Relaxed structures from a DFT study of interstitial O in Ga2O3 (C2/m)

They can include metastable forms and reference structures, such as a clean host or a free molecule. Learned potentials proposed many of the starting structures, and made any amorphous part.

A periodic cell (Ga68O103, charge +1, net moment 1 μB), relaxed in HSE06:
171
Lattice="-3.3664 -4.563 -11.2802 -1.3865 -12.168 5.6401 -10.8923 6.084 -5.6401" pbc="T T T"
Ga -13.559 1.521 -15.255
O -13.093 -4.568 -13.489
O -13.114 -1.501 -13.505
O -13.096 1.538 -13.483
Ga -10.169 -3.032 -12.996
Ga -10.194 -0.012 -12.942
O -9.199 -1.522 -12.66
O -9.237 -4.564 -12.623
Ga -13.47 -3.013 -12.375
Ga -13.467 -6.071 -12.32
Ga -13.439 0.017 -12.335
O -11.543 -2.984 -11.729
O -11.544 0.022 -11.65
O -11.544 -6.073 -11.554
O -5.421 -4.565 -11.625
O -13.62 -4.518 -10.958
O -13.574 -7.588 -10.88
O -7.477 -6.082 -10.909
O -7.474 -3.048 -10.909
O -13.598 -1.497 -10.936
Ga -11.653 -7.754 -10.364
Ga -11.669 -4.377 -10.435
Ga -11.703 -10.711 -10.225
Ga -5.577 -6.08 -10.227
Ga -5.582 -3.045 -10.223
Ga -11.708 -1.431 -10.241
Ga -11.703 1.557 -10.238
O -9.802 -7.615 -9.884
O -3.66 -6.077 -9.915
O -9.832 -4.562 -9.883
O -9.79 -1.498 -9.932
O -9.789 1.543 -9.921
Ga -8.794 -9.145 -9.617
Ga -8.812 -6.081 -9.615
Ga -8.821 -3.028 -9.62
Ga -8.801 0.019 -9.627
O -12.055 -12.204 -9.071
O -12.012 -9.181 -9.092
O -5.915 -7.6 -9.078
O -5.917 -4.562 -9.066
O -12.017 -2.955 -9.13
O -5.905 -1.521 -9.074
O -12.05 0.05 -9.073
O -12.049 3.053 -9.057
O -12.361 -5.357 -8.832
O -12.049 -6.607 -8.69
O -8.309 -9.153 -7.852
O -8.33 -12.18 -7.847
O -8.358 -6.093 -7.841
O -8.355 -3.038 -7.848
O -8.357 -0.002 -7.85
Ga -5.458 -13.684 -7.293
Ga -5.465 -10.645 -7.313
Ga -11.591 -9.162 -7.307
Ga -5.44 -7.592 -7.312
Ga -5.44 -4.555 -7.299
Ga -11.606 -3.065 -7.341
Ga -5.466 -1.524 -7.295
Ga -11.584 -0.005 -7.3
Ga -11.587 3.039 -7.281
O -4.47 -12.164 -7.012
O -10.586 -10.667 -7.017
O -4.475 -9.122 -7.033
O -4.456 -6.074 -7.013
O -10.567 -4.571 -6.999
O -4.463 -3.034 -7.003
O -10.615 -1.541 -7.022
O -10.6 1.519 -7.006
O -10.601 4.565 -7.008
O -10.512 -7.707 -6.928
Ga -11.392 -6.154 -6.797
Ga -8.679 -13.693 -6.685
Ga -8.672 -10.664 -6.684
Ga -8.609 -7.641 -6.689
Ga -8.645 -4.554 -6.685
Ga -2.549 -3.03 -6.677
Ga -8.705 -1.52 -6.687
Ga -8.687 1.522 -6.703
O -6.798 -13.7 -5.999
O -6.786 -10.653 -6
O -12.929 -9.104 -6.006
O -6.775 -7.594 -6.004
O -6.789 -4.564 -6.006
O -6.808 -1.526 -5.997
O -6.804 1.521 -6.015
O -12.957 -6.084 -5.91
O -8.84 -12.168 -5.278
O -8.819 -9.14 -5.266
O -8.856 -6.083 -5.275
O -2.703 -4.542 -5.277
O -8.848 -3.043 -5.27
O -2.72 -1.513 -5.257
O -8.856 -0.007 -5.285
O -8.852 3.043 -5.289
Ga -6.955 -12.171 -4.593
Ga -6.954 -9.132 -4.578
Ga -6.945 -6.085 -4.598
Ga -6.965 -3.037 -4.59
Ga -6.971 -0.012 -4.606
Ga -6.953 3.024 -4.612
Ga -13.136 -7.591 -4.526
O -5.045 -15.214 -4.271
O -5.035 -12.169 -4.288
O -5.044 -9.102 -4.286
O -11.183 -7.568 -4.28
O -5.037 -6.073 -4.27
O -11.176 -4.58 -4.269
O -5.056 -3.042 -4.259
O -11.181 -1.528 -4.27
O -5.063 -0.003 -4.255
O -11.182 1.519 -4.268
Ga -4.071 -13.696 -3.97
Ga -4.079 -10.628 -4.003
Ga -10.19 -9.102 -3.997
Ga -4.043 -7.591 -3.99
Ga -4.048 -4.554 -3.983
Ga -10.193 -3.045 -3.974
Ga -4.075 -1.52 -3.969
Ga -10.194 -0.004 -3.985
Ga -10.199 3.047 -3.999
Ga -10.152 -6.077 -3.928
O -7.306 1.512 -3.462
O -7.277 -10.653 -3.432
O -7.299 -7.598 -3.437
O -7.307 -4.567 -3.447
O -7.312 -1.523 -3.417
O -3.617 -13.671 -2.193
O -3.687 -10.645 -2.206
O -9.741 -9.116 -2.218
O -3.587 -7.606 -2.214
O -9.717 -6.088 -2.172
O -3.609 -4.555 -2.204
O -9.741 -3.037 -2.185
O -3.617 -1.522 -2.194
O -3.61 1.51 -2.198
Ga -6.834 -10.644 -1.656
Ga -6.84 -7.604 -1.662
Ga -6.808 -4.576 -1.693
Ga -6.848 -1.522 -1.648
O -5.857 -9.119 -1.362
O -5.839 -6.092 -1.376
O -11.988 -4.556 -1.361
O -5.873 -12.174 -1.348
O -5.869 -3.041 -1.345
Ga -3.924 -6.086 -1.055
Ga -3.972 -12.161 -1.033
Ga -3.941 -9.119 -1.047
Ga -10.079 -7.619 -1.034
Ga -10.09 -4.572 -1.043
Ga -3.938 -3.043 -1.039
Ga -3.942 -0.003 -1.036
O -2.041 -9.154 -0.382
O -8.181 -7.613 -0.359
O -2.041 -6.086 -0.369
O -8.171 -4.592 -0.405
O -2.047 -3.039 -0.358
O -4.103 -10.654 0.374
O -4.086 -7.615 0.356
O -10.231 -6.08 0.37
O -4.096 -4.562 0.36
Ga -2.197 -7.603 1.031
Ga -2.205 -4.561 1.046
Ga -2.231 -10.637 1.092
O -6.429 -9.132 1.373
O -6.418 -6.1 1.363
Ga -5.451 -10.656 1.665
Ga -5.426 -7.619 1.659
O -2.54 -9.115 2.209
O -2.542 -6.087 2.192
O -2.569 -12.153 2.255
Ga -2.089 -12.166 4.018

A periodic cell (Ga68O103), relaxed in HSE06:
171
Lattice="-3.3664 -4.563 -11.2802 -1.3865 -12.168 5.6401 -10.8923 6.084 -5.6401" pbc="T T T"
Ga -13.56 1.524 -15.259
O -13.081 -4.56 -13.518
O -13.11 -1.502 -13.505
O -13.106 1.532 -13.484
Ga -10.19 -3.04 -12.968
Ga -10.191 -0.016 -12.942
O -9.202 -1.531 -12.653
O -9.234 -4.567 -12.629
Ga -13.473 -3.017 -12.377
Ga -13.448 -6.058 -12.327
Ga -13.449 0.014 -12.332
O -11.547 -3 -11.69
O -11.543 0.021 -11.654
O -11.558 -6.077 -11.584
O -5.416 -4.565 -11.629
O -13.672 -4.459 -11.043
O -13.577 -7.613 -10.901
O -7.483 -6.078 -10.91
O -7.472 -3.048 -10.904
O -13.609 -1.474 -10.942
Ga -11.663 -7.744 -10.317
Ga -11.721 -4.414 -10.343
Ga -11.712 -1.439 -10.252
Ga -11.7 -10.718 -10.229
Ga -5.581 -6.077 -10.234
Ga -5.57 -3.04 -10.224
Ga -11.7 1.556 -10.242
O -9.766 -7.655 -9.929
O -3.664 -6.077 -9.913
O -9.845 -4.57 -9.883
O -9.789 -1.504 -9.927
O -9.783 1.536 -9.917
Ga -8.778 -9.168 -9.616
Ga -8.841 -6.098 -9.62
Ga -8.831 -3.043 -9.622
Ga -8.796 0.01 -9.627
O -12.051 -12.215 -9.07
O -12.009 -9.226 -9.086
O -5.928 -7.597 -9.091
O -5.915 -4.558 -9.072
O -12.059 -2.917 -9.115
O -5.898 -1.518 -9.072
O -12.046 0.054 -9.08
O -12.049 3.054 -9.067
O -12.642 -5.434 -9.041
O -11.914 -6.617 -8.78
O -8.36 -3.047 -7.85
O -8.354 -0.005 -7.85
O -8.327 -12.188 -7.839
O -8.312 -9.159 -7.844
O -8.38 -6.101 -7.844
Ga -5.45 -13.687 -7.297
Ga -5.452 -10.645 -7.311
Ga -11.58 -9.163 -7.307
Ga -5.461 -7.587 -7.321
Ga -5.452 -4.554 -7.301
Ga -11.624 -3.06 -7.344
Ga -5.461 -1.522 -7.293
Ga -11.582 -0.006 -7.308
Ga -11.59 3.038 -7.293
O -4.484 -9.107 -7.067
O -4.461 -12.167 -7.025
O -10.58 -10.675 -7.008
Ga -11.468 -6.155 -7.037
O -4.469 -6.074 -7.022
O -10.599 -4.566 -7.021
O -4.469 -3.038 -7.001
O -10.615 -1.54 -7.023
O -10.599 1.519 -7.013
O -10.606 4.561 -7.002
O -10.531 -7.71 -6.88
Ga -8.679 -13.698 -6.673
Ga -8.667 -10.668 -6.674
Ga -8.636 -7.642 -6.678
Ga -8.679 -4.564 -6.687
Ga -2.551 -3.031 -6.678
Ga -8.706 -1.527 -6.692
Ga -8.683 1.519 -6.7
O -6.789 -13.701 -5.996
O -6.776 -10.66 -5.998
O -12.929 -9.117 -6.009
O -6.785 -7.597 -6.006
O -6.801 -4.565 -6.011
O -6.81 -1.53 -6
O -6.799 1.517 -6.008
O -12.943 -6.084 -5.949
O -8.83 -12.173 -5.272
O -8.809 -9.15 -5.255
O -8.852 -6.079 -5.271
O -2.708 -4.544 -5.28
O -8.855 -3.046 -5.276
O -2.713 -1.518 -5.258
O -8.854 -0.006 -5.293
O -8.852 3.037 -5.286
Ga -6.929 -12.169 -4.588
Ga -6.932 -9.139 -4.575
Ga -13.114 -7.592 -4.558
Ga -6.954 -6.083 -4.599
Ga -6.967 -3.039 -4.595
Ga -6.969 -0.014 -4.6
Ga -6.954 3.014 -4.605
O -5.036 -15.204 -4.266
O -5.012 -12.167 -4.281
O -5.026 -9.125 -4.281
O -5.044 -6.076 -4.275
O -11.181 -4.569 -4.267
O -5.055 -3.043 -4.266
O -11.182 -1.524 -4.28
O -11.184 1.524 -4.282
O -11.185 -7.589 -4.242
O -5.061 -0.01 -4.247
Ga -4.038 -13.687 -3.967
Ga -4.007 -10.65 -3.982
Ga -10.181 -9.112 -3.99
Ga -4.049 -7.599 -3.992
Ga -10.177 -6.079 -3.954
Ga -4.054 -4.558 -3.988
Ga -10.196 -3.042 -3.976
Ga -4.065 -1.525 -3.971
Ga -10.196 0 -3.999
Ga -10.2 3.049 -3.998
O -7.269 -10.656 -3.424
O -7.292 -7.601 -3.439
O -7.303 -4.564 -3.445
O -7.312 -1.526 -3.425
O -7.304 1.506 -3.448
O -3.626 -13.677 -2.183
O -3.771 -10.604 -2.161
O -9.733 -9.121 -2.209
O -3.607 -7.592 -2.21
O -9.727 -6.085 -2.188
O -3.608 -4.55 -2.21
O -9.739 -3.035 -2.194
O -3.607 -1.52 -2.196
O -3.602 1.508 -2.187
Ga -6.851 -7.589 -1.662
Ga -6.819 -4.562 -1.684
Ga -6.818 -10.641 -1.65
Ga -6.863 -1.517 -1.647
O -5.846 -6.079 -1.374
O -11.989 -4.562 -1.365
O -5.863 -3.032 -1.368
O -5.873 -12.177 -1.329
O -5.883 -9.098 -1.331
Ga -3.928 -6.077 -1.059
Ga -3.956 -12.152 -1.037
Ga -3.964 -9.099 -1.029
Ga -10.082 -7.612 -1.04
Ga -10.084 -4.565 -1.043
Ga -3.942 -3.038 -1.043
Ga -3.946 -0.005 -1.031
O -2.05 -9.141 -0.378
O -8.188 -7.609 -0.358
O -2.039 -6.087 -0.376
O -8.173 -4.59 -0.394
O -2.049 -3.038 -0.366
O -4.1 -10.655 0.397
O -4.09 -7.613 0.364
O -10.236 -6.092 0.365
O -4.087 -4.574 0.352
Ga -2.197 -7.607 1.032
Ga -2.203 -4.563 1.039
Ga -2.219 -10.641 1.069
O -6.431 -9.145 1.389
O -6.41 -6.118 1.365
Ga -5.446 -10.666 1.679
Ga -5.426 -7.634 1.67
O -2.553 -12.159 2.236
O -2.537 -9.119 2.207
O -2.541 -6.088 2.191
Ga -2.089 -12.169 4.003

A periodic cell (Ga68O103, charge -2), relaxed in HSE06:
171
Lattice="-3.3664 -4.563 -11.2802 -1.3865 -12.168 5.6401 -10.8923 6.084 -5.6401" pbc="T T T"
Ga -13.563 -1.49 -15.258
Ga -13.575 1.562 -15.231
O -13.083 -4.545 -13.519
O -13.104 -1.529 -13.485
O -13.137 1.468 -13.45
Ga -10.163 -3.026 -12.975
Ga -10.199 -0.004 -12.93
O -9.183 -1.509 -12.646
Ga -13.381 -6.083 -12.367
Ga -13.427 -3.05 -12.327
Ga -13.461 -0.039 -12.311
O -11.502 -6.079 -11.789
O -11.509 -3 -11.686
O -5.388 -4.558 -11.629
O -11.539 -0.013 -11.633
O -13.505 -7.616 -10.972
O -13.499 -4.538 -10.966
O -7.498 -6.079 -10.898
O -7.373 -2.985 -10.915
O -13.592 -1.523 -10.906
Ga -11.599 -7.644 -10.344
Ga -11.585 -4.522 -10.344
Ga -11.722 -10.653 -10.227
Ga -5.605 -6.075 -10.222
Ga -5.467 -3.005 -10.227
Ga -11.684 -1.517 -10.237
Ga -11.693 1.513 -10.223
O -9.671 -7.758 -10.128
O -9.656 -4.42 -10.128
O -3.665 -6.061 -9.902
O -9.76 -1.491 -9.91
O -9.776 1.525 -9.908
Ga -8.741 -9.205 -9.622
Ga -9.041 -6.091 -9.634
Ga -8.709 -2.977 -9.632
Ga -8.772 0.023 -9.628
O -11.206 -6.085 -9.306
O -12.057 -12.174 -9.064
O -12.046 -9.108 -9.099
O -5.906 -7.612 -9.075
O -5.886 -4.541 -9.088
O -12.026 -3.059 -9.106
O -5.866 -1.511 -9.055
O -12.021 -0.01 -9.067
O -12.015 3.012 -9.053
O -13.523 -6.086 -8.667
O -8.439 -6.1 -7.886
O -8.34 0.001 -7.852
O -8.333 -12.158 -7.827
O -8.376 -9.129 -7.833
O -8.367 -3.065 -7.842
Ga -11.822 -6.093 -7.542
Ga -5.396 -13.676 -7.281
Ga -5.419 -10.651 -7.281
Ga -11.625 -9.134 -7.3
Ga -5.473 -7.628 -7.295
Ga -5.523 -4.614 -7.301
Ga -11.62 -3.045 -7.307
Ga -5.361 -1.533 -7.288
Ga -11.566 -0.008 -7.294
Ga -11.584 3.033 -7.286
O -4.408 -12.155 -7.01
O -10.605 -10.646 -7.014
O -4.446 -9.122 -7.028
O -10.716 -7.574 -7.042
O -4.495 -6.11 -7
O -10.718 -4.61 -7.047
O -10.593 -1.537 -7.027
O -10.584 1.517 -7.002
O -10.607 4.561 -7
O -4.569 -3.133 -6.897
Ga -8.637 -13.681 -6.668
Ga -8.683 -10.642 -6.657
Ga -8.785 -7.6 -6.7
Ga -8.799 -4.599 -6.716
Ga -8.674 -1.53 -6.708
Ga -8.664 1.524 -6.7
Ga -2.644 -3.149 -6.553
O -6.745 -13.656 -6.002
O -6.779 -10.631 -6.006
O -12.949 -9.183 -5.987
O -6.826 -7.614 -6.016
O -13.022 -6.089 -6.014
O -6.871 -4.616 -6.02
O -6.786 -1.528 -6.038
O -6.777 1.523 -6.02
O -8.805 -12.149 -5.263
O -8.86 -9.119 -5.279
O -8.904 -6.107 -5.292
O -8.88 -3.062 -5.312
O -8.838 0.005 -5.308
O -8.848 3.046 -5.276
O -2.728 -4.632 -5.229
O -2.72 -1.665 -5.165
Ga -6.869 -12.156 -4.565
Ga -6.891 -9.137 -4.599
Ga -13.154 -7.614 -4.603
Ga -6.987 -6.1 -4.626
Ga -6.976 -3.062 -4.647
Ga -6.938 0 -4.643
Ga -6.961 3.04 -4.602
O -4.954 -15.134 -4.295
O -4.99 -12.157 -4.276
O -4.972 -9.183 -4.301
O -11.223 -7.614 -4.274
O -5.064 -6.109 -4.264
O -11.219 -4.557 -4.293
O -11.158 -1.497 -4.285
O -5.042 -0.016 -4.257
O -11.162 1.539 -4.281
O -5.083 -3.062 -4.234
Ga -10.201 -9.108 -3.983
Ga -4.063 -7.639 -3.961
Ga -10.255 -6.085 -4.002
Ga -4.094 -4.583 -3.955
Ga -10.217 -3.046 -4.01
Ga -10.166 0.02 -4.003
Ga -3.837 -13.587 -3.889
Ga -3.845 -10.727 -3.896
Ga -4.065 -1.546 -3.943
O -7.292 -7.61 -3.452
O -7.324 -4.575 -3.466
O -7.319 -1.524 -3.51
O -7.302 1.516 -3.456
O -7.26 -10.631 -3.419
O -9.742 -9.112 -2.205
O -3.613 -7.551 -2.181
O -9.759 -6.091 -2.226
O -3.584 -4.534 -2.197
O -9.739 -3.058 -2.248
O -3.577 -1.511 -2.176
O -3.574 1.521 -2.174
O -3.922 -13.923 -2.08
O -3.904 -10.402 -2.087
Ga -6.792 -1.504 -1.767
Ga -6.752 -10.62 -1.651
Ga -6.888 -7.544 -1.667
Ga -6.826 -4.539 -1.703
O -5.822 -3.028 -1.469
O -5.808 0.013 -1.471
O -5.852 -6.052 -1.376
O -11.974 -4.574 -1.385
O -5.807 -12.158 -1.327
Ga -3.82 -12.163 -1.347
O -5.943 -9.029 -1.256
Ga -3.92 -6.044 -1.051
Ga -10.069 -4.562 -1.056
Ga -10.092 -7.592 -1.037
Ga -3.938 -3.012 -1.012
Ga -3.923 0.003 -1.001
Ga -4.017 -9.017 -0.915
O -8.214 -7.577 -0.355
O -2.013 -6.079 -0.359
O -8.167 -4.595 -0.411
O -2.047 -9.073 -0.349
O -2.034 -3.035 -0.35
O -4.101 -7.549 0.413
O -10.242 -6.082 0.376
O -4.044 -4.597 0.357
O -4.099 -10.513 0.472
Ga -2.256 -10.639 1.04
Ga -2.174 -4.561 1.045
Ga -2.179 -7.593 1.058
O -6.458 -9.145 1.434
O -6.435 -6.12 1.381
Ga -5.44 -10.666 1.698
Ga -5.46 -7.636 1.692
O -2.542 -12.169 2.211
O -2.49 -9.092 2.231
O -2.514 -6.072 2.22
Ga -2.087 -12.169 3.979

A periodic cell (Ga68O103, charge +1, net moment 1 μB), relaxed in DD-r2SCAN (26.5% exact exchange):
171
Lattice="-3.3153 -4.5262 -11.2031 -1.3831 -12.0698 5.6015 -10.7797 6.0349 -5.6015" pbc="T T T"
Ga -13.4 1.507 -15.151
O -12.937 -4.532 -13.394
O -12.959 -1.488 -13.413
O -12.941 1.526 -13.392
Ga -10.056 -3.007 -12.907
Ga -10.081 -0.011 -12.854
O -9.088 -1.509 -12.576
O -9.128 -4.529 -12.538
Ga -13.318 -2.988 -12.288
Ga -13.288 0.017 -12.251
Ga -13.316 -6.023 -12.233
O -11.412 -2.958 -11.642
O -11.413 0.022 -11.568
O -11.414 -6.025 -11.468
O -5.348 -4.529 -11.544
O -13.473 -4.483 -10.882
O -13.454 -1.486 -10.865
O -13.43 -7.528 -10.808
O -7.391 -6.034 -10.839
O -7.388 -3.025 -10.838
Ga -11.544 -4.343 -10.358
Ga -11.526 -7.692 -10.291
Ga -11.576 -10.625 -10.157
Ga -5.509 -6.032 -10.158
Ga -5.514 -3.022 -10.155
Ga -11.582 -1.421 -10.173
Ga -11.577 1.543 -10.168
O -9.683 -1.488 -9.861
O -9.683 1.529 -9.851
O -9.692 -7.555 -9.813
O -3.611 -6.029 -9.845
O -9.726 -4.527 -9.81
Ga -8.716 -3.005 -9.553
Ga -8.697 0.018 -9.561
Ga -8.688 -9.073 -9.55
Ga -8.707 -6.033 -9.549
O -11.897 -2.932 -9.066
O -11.934 -12.106 -9.009
O -11.891 -9.109 -9.03
O -5.852 -7.54 -9.016
O -5.854 -4.527 -9.004
O -5.842 -1.51 -9.011
O -11.929 0.048 -9.011
O -11.927 3.027 -8.996
O -12.228 -5.32 -8.766
O -11.923 -6.565 -8.632
O -8.229 -12.082 -7.794
O -8.207 -9.08 -7.798
O -8.258 -6.044 -7.788
O -8.253 -3.014 -7.795
O -8.256 -0.003 -7.796
Ga -5.405 -10.56 -7.263
Ga -11.474 -9.089 -7.258
Ga -5.38 -7.532 -7.262
Ga -11.488 -3.04 -7.291
Ga -11.466 -0.006 -7.251
Ga -5.399 -13.574 -7.244
Ga -5.381 -4.52 -7.25
Ga -5.407 -1.512 -7.245
Ga -11.471 3.014 -7.233
O -4.413 -12.067 -6.966
O -10.472 -10.581 -6.972
O -4.417 -9.05 -6.987
O -4.4 -6.026 -6.968
O -10.452 -4.532 -6.955
O -4.407 -3.01 -6.958
O -10.5 -1.529 -6.976
O -10.486 1.506 -6.961
O -10.487 4.528 -6.963
O -10.398 -7.648 -6.883
Ga -11.271 -6.105 -6.757
Ga -8.592 1.509 -6.656
Ga -8.584 -13.583 -6.638
Ga -8.578 -10.579 -6.637
Ga -8.513 -7.581 -6.643
Ga -8.55 -4.517 -6.639
Ga -2.512 -3.005 -6.631
Ga -8.609 -1.508 -6.64
O -6.721 -13.591 -5.955
O -6.709 -10.568 -5.955
O -12.794 -9.029 -5.962
O -6.698 -7.533 -5.959
O -6.712 -4.528 -5.96
O -6.731 -1.515 -5.951
O -6.727 1.507 -5.969
O -12.823 -6.035 -5.875
O -8.766 -0.008 -5.251
O -8.762 3.017 -5.257
O -8.75 -12.071 -5.245
O -8.729 -9.068 -5.233
O -8.767 -6.036 -5.244
O -2.671 -4.506 -5.245
O -8.758 -3.02 -5.237
O -2.688 -1.502 -5.226
Ga -6.883 -12.074 -4.562
Ga -6.873 -6.036 -4.568
Ga -6.893 -3.013 -4.558
Ga -6.899 -0.013 -4.575
Ga -6.882 2.999 -4.581
Ga -6.883 -9.059 -4.547
Ga -13.004 -7.532 -4.499
O -4.983 -12.071 -4.257
O -4.992 -9.028 -4.255
O -4.994 -15.093 -4.241
O -11.072 -7.507 -4.25
O -4.984 -6.025 -4.238
O -11.064 -4.545 -4.238
O -5.004 -3.019 -4.227
O -11.069 -1.516 -4.236
O -5.01 -0.003 -4.223
O -11.071 1.506 -4.235
Ga -4.032 -10.542 -3.975
Ga -10.083 -9.03 -3.97
Ga -3.992 -7.53 -3.961
Ga -3.998 -4.517 -3.955
Ga -10.085 -0.005 -3.955
Ga -10.091 3.021 -3.971
Ga -4.024 -13.587 -3.944
Ga -10.043 -6.03 -3.9
Ga -10.085 -3.022 -3.945
Ga -4.025 -1.509 -3.943
O -7.21 -10.568 -3.407
O -7.234 -7.536 -3.413
O -7.241 -4.532 -3.423
O -7.245 -1.511 -3.393
O -7.24 1.499 -3.437
O -3.574 -13.561 -2.18
O -3.643 -10.558 -2.192
O -9.638 -9.044 -2.204
O -3.541 -7.545 -2.198
O -9.614 -6.04 -2.157
O -3.564 -4.519 -2.189
O -9.636 -3.014 -2.169
O -3.572 -1.51 -2.18
O -3.565 1.498 -2.184
Ga -6.778 -7.544 -1.652
Ga -6.746 -4.541 -1.682
Ga -6.771 -10.56 -1.644
Ga -6.789 -1.51 -1.635
O -5.798 -9.046 -1.355
O -5.78 -6.045 -1.369
O -11.87 -4.52 -1.355
O -5.813 -12.077 -1.341
O -5.811 -3.017 -1.337
Ga -3.928 -12.062 -1.027
Ga -3.902 -9.046 -1.039
Ga -9.981 -7.559 -1.027
Ga -3.884 -6.038 -1.047
Ga -9.99 -4.537 -1.035
Ga -3.899 -3.019 -1.032
Ga -3.902 -0.003 -1.029
O -2.018 -9.081 -0.375
O -8.101 -7.553 -0.354
O -2.018 -6.037 -0.363
O -8.091 -4.558 -0.398
O -2.025 -3.015 -0.352
O -4.067 -10.568 0.368
O -4.05 -7.554 0.351
O -10.138 -6.033 0.364
O -4.06 -4.527 0.354
Ga -2.179 -7.542 1.024
Ga -2.187 -4.526 1.038
Ga -2.212 -10.551 1.081
O -6.374 -9.059 1.367
O -6.362 -6.052 1.356
Ga -5.373 -7.559 1.649
Ga -5.397 -10.57 1.654
O -2.554 -12.056 2.236
O -2.526 -9.042 2.194
O -2.529 -6.039 2.178
Ga -2.081 -12.068 3.988

A periodic cell (Ga68O103), relaxed in DD-r2SCAN (26.5% exact exchange):
171
Lattice="-3.3153 -4.5262 -11.2031 -1.3831 -12.0698 5.6015 -10.7797 6.0349 -5.6015" pbc="T T T"
Ga -13.401 1.513 -15.154
O -12.925 -4.524 -13.422
O -12.954 -1.488 -13.413
O -12.951 1.522 -13.392
Ga -10.077 -3.013 -12.878
Ga -10.077 -0.013 -12.854
O -9.092 -1.516 -12.567
O -9.124 -4.529 -12.543
Ga -13.321 -2.99 -12.29
Ga -13.298 -6.01 -12.239
Ga -13.298 0.017 -12.248
O -11.416 -2.974 -11.604
O -11.411 0.023 -11.571
O -11.427 -6.027 -11.496
O -5.343 -4.527 -11.546
O -13.524 -4.423 -10.965
O -13.464 -1.462 -10.871
O -13.431 -7.55 -10.828
O -7.397 -6.028 -10.838
O -7.386 -3.024 -10.831
Ga -11.599 -4.38 -10.267
Ga -11.573 -10.632 -10.161
Ga -11.534 -7.682 -10.247
Ga -5.513 -6.028 -10.163
Ga -5.501 -3.015 -10.154
Ga -11.585 -1.429 -10.183
Ga -11.574 1.543 -10.172
O -9.655 -7.597 -9.861
O -9.683 -1.493 -9.856
O -3.614 -6.027 -9.842
O -9.74 -4.534 -9.809
O -9.677 1.523 -9.846
Ga -8.738 -6.05 -9.553
Ga -8.728 -3.02 -9.555
Ga -8.693 0.01 -9.56
Ga -8.671 -9.096 -9.548
O -11.941 -2.894 -9.051
O -11.93 -12.116 -9.008
O -11.888 -9.153 -9.024
O -5.864 -7.536 -9.027
O -12.514 -5.396 -8.97
O -5.851 -4.521 -9.008
O -5.834 -1.505 -9.008
O -11.925 0.052 -9.017
O -11.928 3.029 -9.005
O -11.778 -6.571 -8.721
O -8.227 -12.089 -7.784
O -8.21 -9.084 -7.789
O -8.28 -6.052 -7.79
O -8.258 -3.022 -7.797
O -8.254 -0.006 -7.796
Ga -5.392 -10.558 -7.259
Ga -11.464 -9.087 -7.258
Ga -5.4 -7.525 -7.27
Ga -5.392 -4.516 -7.25
Ga -11.508 -3.035 -7.293
Ga -11.465 -0.007 -7.258
Ga -5.392 -13.576 -7.246
Ga -5.402 -1.509 -7.242
Ga -11.474 3.013 -7.243
O -4.404 -12.069 -6.978
O -10.466 -10.587 -6.962
O -4.426 -9.033 -7.021
Ga -11.348 -6.105 -6.99
O -4.412 -6.024 -6.976
O -10.484 -4.528 -6.976
O -4.412 -3.013 -6.955
O -10.501 -1.529 -6.977
O -10.485 1.507 -6.967
O -10.492 4.524 -6.957
O -10.417 -7.648 -6.832
Ga -8.589 1.507 -6.653
Ga -8.584 -13.586 -6.625
Ga -8.573 -10.581 -6.626
Ga -8.54 -7.58 -6.631
Ga -8.583 -4.527 -6.641
Ga -2.514 -3.004 -6.632
Ga -8.61 -1.515 -6.645
O -6.713 -13.59 -5.95
O -6.699 -10.574 -5.952
O -12.794 -9.041 -5.964
O -6.707 -7.535 -5.96
O -6.724 -4.528 -5.965
O -6.734 -1.518 -5.954
O -6.722 1.504 -5.962
O -12.809 -6.033 -5.909
O -8.764 -0.006 -5.258
O -8.762 3.013 -5.253
O -8.74 -12.075 -5.238
O -8.718 -9.077 -5.221
O -8.762 -6.03 -5.239
O -2.676 -4.506 -5.247
O -8.764 -3.021 -5.243
O -2.681 -1.504 -5.225
Ga -6.858 -12.07 -4.555
Ga -6.881 -6.034 -4.568
Ga -6.895 -3.014 -4.563
Ga -6.897 -0.014 -4.568
Ga -6.883 2.99 -4.574
Ga -6.859 -9.065 -4.544
Ga -12.983 -7.531 -4.529
O -4.983 -15.08 -4.234
O -4.959 -12.067 -4.248
O -4.972 -9.05 -4.249
O -11.075 -7.528 -4.211
O -4.99 -6.027 -4.242
O -11.069 -4.531 -4.235
O -5.001 -3.018 -4.234
O -11.07 -1.511 -4.245
O -5.009 -0.009 -4.214
O -11.072 1.512 -4.249
Ga -3.957 -10.563 -3.952
Ga -10.074 -9.038 -3.963
Ga -3.998 -7.538 -3.963
Ga -4.003 -4.521 -3.959
Ga -10.087 0 -3.969
Ga -10.091 3.025 -3.97
Ga -3.988 -13.575 -3.939
Ga -10.069 -6.03 -3.926
Ga -10.087 -3.017 -3.946
Ga -4.015 -1.512 -3.943
O -7.201 -10.569 -3.398
O -7.225 -7.539 -3.415
O -7.236 -4.527 -3.421
O -7.245 -1.513 -3.399
O -7.238 1.494 -3.423
O -3.578 -13.564 -2.169
O -9.63 -9.048 -2.195
O -3.561 -7.53 -2.194
O -9.623 -6.036 -2.173
O -3.562 -4.512 -2.194
O -9.634 -3.01 -2.178
O -3.562 -1.506 -2.18
O -3.557 1.497 -2.171
O -3.729 -10.514 -2.145
Ga -6.789 -7.526 -1.651
Ga -6.756 -4.525 -1.673
Ga -6.754 -10.555 -1.637
Ga -6.802 -1.504 -1.634
O -5.786 -6.03 -1.367
O -11.871 -4.525 -1.358
O -5.804 -3.006 -1.361
O -5.813 -12.079 -1.32
O -5.825 -9.023 -1.321
Ga -3.913 -12.052 -1.03
Ga -3.925 -9.024 -1.018
Ga -9.984 -7.551 -1.033
Ga -3.887 -6.027 -1.05
Ga -9.985 -4.529 -1.035
Ga -3.902 -3.013 -1.034
Ga -3.906 -0.004 -1.022
O -2.028 -9.067 -0.369
O -8.109 -7.548 -0.352
O -2.016 -6.037 -0.368
O -8.093 -4.556 -0.389
O -2.027 -3.012 -0.359
O -4.05 -4.537 0.347
O -4.065 -10.567 0.392
O -4.054 -7.549 0.36
O -10.143 -6.043 0.359
Ga -2.179 -7.544 1.026
Ga -2.185 -4.526 1.033
Ga -2.202 -10.554 1.061
O -6.376 -9.07 1.384
O -6.354 -6.069 1.359
Ga -5.394 -10.579 1.669
Ga -5.373 -7.573 1.66
O -2.54 -12.06 2.22
O -2.524 -9.044 2.194
O -2.528 -6.038 2.178
Ga -2.081 -12.07 3.975
